Relaxed surfaces of Tl2Sc5LuTe10 (C2/m)

Miller indices refer to the conventional cell with roughly a = 23.3 Å, b = 4.2 Å, c = 25.7 Å, beta = 107.3°. A slab's termination, or an adsorbate's site, needn't be the most stable one. Unless it was free, the lattice is the bulk crystal's, which may come from another functional.

A (100) slab (2 Lu, 10 Sc, 20 Te and 4 Tl atoms), relaxed in r2SCAN with the first 14 atoms held:
36
Lattice="4.1957 0 0 0 25.7226 0 0 0 27.2135" pbc="T T F"
Te 0 24.227 11.855
Te 2.098 11.253 12.62
Sc 0 1.261 12.655
Te 2.098 20.92 13.344
Sc 2.098 14.023 13.409
Te 0 4.069 13.466
Sc 2.098 6.047 13.607
Sc 0 18.909 13.607
Te 0 8.025 13.747
Sc 2.098 23.794 13.804
Te 2.098 16.897 13.869
Te 2.098 0.841 14.594
Sc 0 10.833 14.558
Te 0 13.59 15.358
Te 0 25.666 7.208
Te 0 4.09 7.624
Lu 2.098 1.969 7.724
Tl 2.098 23.829 8.92
Sc 0 4.31 10.438
Te 2.098 2.066 10.662
Te 2.098 6.289 10.659
Tl 0 9.106 10.713
Te 0 18.548 10.663
Sc 2.098 16.67 11.101
Te 0 14.516 11.262
Te 0 23.301 15.951
Sc 2.098 21.148 16.113
Tl 0 2.988 16.5
Te 2.098 5.805 16.554
Te 2.098 10.029 16.552
Te 0 19.269 16.55
Sc 0 7.785 16.776
Tl 2.098 13.988 18.294
Lu 2.098 10.126 19.489
Te 0 8.005 19.59
Te 0 12.151 20.005

A (201) slab (4 Lu, 20 Sc, 40 Te and 8 Tl atoms), relaxed in r2SCAN with the first 37 atoms held:
72
Lattice="4.1957 0 0 2.0979 31.1806 0 0 0 33.5385" pbc="T T F"
Sc 4.196 21.241 12.41
Te 2.098 28.747 13.083
Sc 2.098 14.224 13.247
Te 2.098 23.043 13.217
Sc 4.196 17.614 13.311
Lu 4.196 30.767 13.792
Tl 2.098 4.214 14.016
Tl 4.196 26.005 14.128
Te 4.196 8.906 14.167
Te 4.196 1.69 14.324
Sc 2.098 10.813 14.587
Te 4.196 13.035 15.019
Te 2.098 16.53 14.972
Te 4.196 19.949 15.07
Sc 2.098 21.746 15.907
Te 4.196 23.544 16.744
Te 2.098 26.962 16.842
Te 4.196 30.458 16.795
Sc 4.196 1.499 17.227
Te 2.098 10.622 17.49
Te 2.098 3.406 17.647
Tl 4.196 17.487 17.686
Tl 4.196 8.098 17.798
Lu 4.196 12.725 18.022
Sc 4.196 25.878 18.503
Te 2.098 20.449 18.597
Sc 2.098 29.268 18.567
Te 2.098 14.746 18.73
Sc 4.196 22.251 19.403
Te 4.196 0.609 20.022
Te 2.098 24.401 20.059
Te 4.196 28.168 20.234
Sc 2.098 2.581 20.494
Te 2.098 8.175 20.755
Te 4.196 11.942 20.93
Te 4.196 4.553 20.966
Sc 2.098 14.091 21.585
Te 4.196 6.5 7.513
Te 2.098 2.775 7.662
Te 4.196 18.347 7.774
Sc 2.098 8.538 8.296
Te 4.196 10.434 8.486
Tl 2.098 15.951 8.758
Lu 2.098 20.023 8.954
Sc 2.098 5.237 9.206
Sc 4.196 1.987 9.398
Te 4.196 27.487 9.476
Te 4.196 22.091 9.594
Tl 2.098 24.827 10.208
Sc 2.098 29.171 10.341
Te 2.098 0.179 10.645
Te 4.196 4.226 11.022
Te 2.098 7.671 10.959
Sc 4.196 9.713 11.355
Te 4.196 15.371 11.557
Te 2.098 19.104 11.726
Te 2.098 11.702 11.781
Te 4.196 16.076 21.999
Te 4.196 21.493 22.194
Sc 4.196 7.138 22.533
Sc 2.098 10.483 22.604
Lu 2.098 23.517 22.856
Tl 2.098 18.38 23.204
Tl 2.098 27.595 23.17
Te 2.098 1.839 23.334
Sc 4.196 3.773 23.627
Te 4.196 25.239 24.025
Te 4.196 9.437 24.207
Te 2.098 13.035 24.243
Te 2.098 5.803 24.277
Sc 4.196 15.099 24.699
Te 2.098 16.627 25.838

A (401) slab (6 Lu, 30 Sc, 60 Te and 12 Tl atoms), relaxed in r2SCAN with the first 73 atoms held:
108
Lattice="4.1957 0 0 2.0979 55.9684 0 0 0 34.0265" pbc="T T F"
Sc 2.098 44.87 11.902
Tl 4.196 5.417 12.004
Te 4.196 46.893 12.044
Te 4.196 31.427 12.212
Te 2.098 39.309 12.562
Sc 2.098 52.974 12.574
Te 4.196 21.551 12.731
Sc 2.098 33.337 12.713
Lu 2.098 23.713 12.911
Te 4.196 35.564 13.007
Sc 4.196 49.619 13.066
Te 4.196 25.822 13.279
Tl 2.098 19.112 13.449
Te 4.196 10.246 13.906
Te 2.098 55.565 13.927
Sc 2.098 12.508 13.968
Te 4.196 14.459 14.069
Te 4.196 52.177 14.39
Sc 2.098 1.507 14.458
Te 2.098 6.805 14.525
Te 2.098 44.523 14.846
Sc 4.196 46.473 14.947
Te 4.196 3.417 14.988
Te 2.098 48.736 15.009
Tl 4.196 39.87 15.466
Te 2.098 33.159 15.636
Sc 2.098 9.363 15.849
Te 2.098 23.417 15.908
Lu 4.196 35.269 16.004
Sc 4.196 25.645 16.202
Te 2.098 37.43 16.184
Sc 4.196 6.008 16.341
Te 4.196 19.672 16.353
Te 2.098 27.554 16.703
Te 2.098 12.088 16.871
Tl 2.098 53.565 16.911
Sc 4.196 14.111 17.013
Tl 4.196 30.626 17.116
Te 2.098 16.134 17.156
Te 2.098 0.668 17.324
Te 4.196 8.551 17.673
Sc 4.196 22.215 17.686
Sc 4.196 2.578 17.824
Te 4.196 46.761 17.843
Lu 2.098 48.922 18.023
Te 2.098 4.806 18.118
Sc 2.098 18.86 18.178
Te 4.196 51.032 18.391
Tl 2.098 44.321 18.561
Te 4.196 24.806 19.038
Te 4.196 35.455 19.017
Sc 2.098 37.718 19.079
Te 4.196 39.668 19.18
Te 2.098 21.418 19.502
Sc 2.098 26.716 19.569
Te 2.098 32.015 19.636
Te 4.196 13.764 19.958
Sc 2.098 15.715 20.059
Te 4.196 17.977 20.121
Te 4.196 28.627 20.1
Tl 2.098 9.111 20.577
Te 4.196 2.4 20.747
Sc 2.098 34.572 20.96
Te 2.098 48.627 21.02
Lu 2.098 4.51 21.115
Te 4.196 6.671 21.295
Sc 4.196 50.854 21.314
Sc 4.196 31.218 21.452
Te 4.196 44.882 21.465
Te 2.098 52.764 21.814
Tl 4.196 22.806 22.022
Te 2.098 37.298 21.982
Sc 4.196 39.321 22.125
Te 2.098 52.931 6.93
Lu 4.196 54.79 7.914
Tl 4.196 50.821 8.246
Te 4.196 0.905 8.258
Te 2.098 40.994 8.713
Te 2.098 45.044 8.968
Sc 4.196 43.147 9.12
Te 4.196 37.368 9.436
Sc 4.196 40.071 10.601
Te 4.196 54.22 10.794
Sc 4.196 0.528 11.074
Te 2.098 50.453 11.235
Sc 2.098 36.917 11.265
Te 2.098 2.455 11.652
Te 4.196 42.759 11.891
Tl 2.098 28.908 13.356
Te 2.098 41.363 22.085
Te 2.098 25.771 22.357
Tl 4.196 55.24 22.632
Te 4.196 33.715 22.793
Sc 4.196 47.433 22.91
Sc 4.196 27.703 22.968
Te 2.098 29.958 23.215
Sc 2.098 44.142 23.343
Te 4.196 50.099 24.175
Sc 2.098 52.133 24.568
Te 2.098 46.643 24.664
Sc 2.098 41.026 24.874
Te 4.196 39.076 25.01
Te 4.196 43.098 25.262
Te 4.196 53.819 25.482
Te 4.196 27.352 25.772
Tl 2.098 33.494 25.784
Lu 2.098 29.452 26.107
Te 4.196 31.322 27.037

A (10-1) slab (4 Lu, 20 Sc, 40 Te and 8 Tl atoms), relaxed in r2SCAN with the first 44 atoms held:
72
Lattice="4.1957 0 0 0 29.1942 0 0 0 35.413" pbc="T T F"
Sc 2.098 23.666 12.118
Lu 0 19.851 12.218
Sc 2.098 9.093 12.738
Sc 0 12.534 12.807
Sc 0 27.131 12.807
Sc 2.098 15.975 12.876
Lu 0 5.217 13.396
Sc 2.098 1.402 13.496
Te 0 22.332 13.925
Te 2.098 18.649 14.023
Te 2.098 25.743 14.223
Te 2.098 11.432 14.509
Te 0 14.944 14.534
Te 0 7.945 14.689
Te 0 0.041 14.926
Te 2.098 3.875 15.065
Sc 2.098 23.307 15.837
Sc 2.098 9.219 16.401
Tl 0 18.098 16.506
Te 2.098 20.912 17.419
Te 0 24.512 17.413
Tl 2.098 27.389 17.416
Tl 0 3.946 17.997
Te 2.098 6.824 18
Te 0 10.424 17.994
Tl 2.098 13.237 18.907
Sc 0 22.116 19.012
Sc 0 8.029 19.576
Te 0 27.46 20.348
Te 2.098 2.1 20.487
Te 2.098 23.39 20.724
Te 2.098 16.391 20.879
Te 0 19.904 20.904
Te 0 5.592 21.19
Te 0 12.686 21.39
Te 2.098 9.004 21.487
Sc 0 0.739 21.917
Lu 2.098 26.118 22.017
Sc 0 15.36 22.537
Sc 2.098 4.204 22.606
Sc 2.098 18.801 22.606
Sc 0 22.242 22.675
Lu 2.098 11.484 23.195
Sc 0 7.669 23.295
Te 0 15.072 7.496
Te 0 0.8 8.078
Tl 2.098 26.995 8.54
Sc 2.098 15.701 9.139
Tl 0 7.475 9.338
Sc 2.098 1.585 9.773
Te 2.098 21.259 10.621
Te 0 25.11 10.685
Te 0 17.131 10.91
Te 0 10.105 11.066
Te 2.098 13.582 11.129
Te 2.098 28.523 11.411
Te 2.098 6.373 11.543
Te 0 2.757 11.62
Te 2.098 28.579 23.793
Te 0 24.962 23.87
Te 0 2.813 24.002
Te 0 17.754 24.284
Te 2.098 21.231 24.347
Te 2.098 14.205 24.503
Te 2.098 6.226 24.728
Te 0 10.076 24.792
Sc 0 0.556 25.64
Tl 2.098 23.861 26.075
Sc 0 15.635 26.274
Tl 0 4.34 26.873
Te 2.098 1.341 27.335
Te 2.098 16.263 27.917
